Crystal record: LaAuZnBi2 (P3m1)

This crystal was derived from LaAuZnAs2 (P3m1; itself a constructed crystal) by replacing As by Bi.

We optimised the atoms and lattice with plane-wave r2SCAN in our DFT code, keeping the symmetry. For comparison we relaxed it with PBEsol (our DFT code) and the machine-learned potential PET-OMat-S.

Computing times, on virtual CPUs of a shared AMD EPYC server
Method | k-points | One run
r2SCAN (our DFT code) | 10×10×6 | 92 s on 1 CPU
r2SCAN (VASP) | 10×10×6 | not given
PBEsol (our DFT code) | 10×10×6 | 49 s on 1 CPU
SCAN (VASP) | 10×10×6 | not given
MS1 (VASP) | 10×10×6 | not given
HSEsol (VASP) | 6×6×3 | not given
HSE06 (our DFT code) | 10×10×6 | 78 s on 12 CPUs
PET-OMat-S | n/a | under 1 s on 1 CPU
One run is the wall time to compute the 5-atom cell from scratch, at fixed geometry with those k-points, plus any analysis of its bands, orbitals and charges, which differs between methods.

An atom moved by 1.0 Å as the cell relaxed, so its bonds may not be those that it was built with. The density of states is a broadened average over interpolated bands, and can be 20% or more from the value at the Fermi level itself. A review of the runs doubts the density of states from PBEsol (our DFT code), r2SCAN (our DFT code), SCAN (VASP) and MS1 (VASP), as the average over energy may be far from the value at the Fermi level itself, and can even change the other way.

The crystal is trigonal, P3m1 (No. 156), with a = 4.756 Å, c = 7.624 Å. Its sites are Zn 1c (2/3, 1/3, 0.660); Bi 1b (1/3, 2/3, 0.757), 1c (2/3, 1/3, 0.303); La 1a (0, 0, 0.010); Au 1b (1/3, 2/3, 0.195).

Property | r2SCAN | PBEsol | PET-OMat-S
Formation energy (eV/atom) | −0.524 | −0.424 | −0.430
Volume per atom (Å³) | 29.87 | 28.81 | 30.71
Bulk modulus (GPa) | n/a | n/a | 41
Density of states at E_F (states/eV per atom) | 0.05 | 0.07 | n/a
Highest phonon at Γ (cm⁻¹) | n/a | 155 | 147

It has no band gap in r2SCAN. It has none in HSE06 either.

At 0 K, PBEsol finds no imaginary vibration at the zone centre.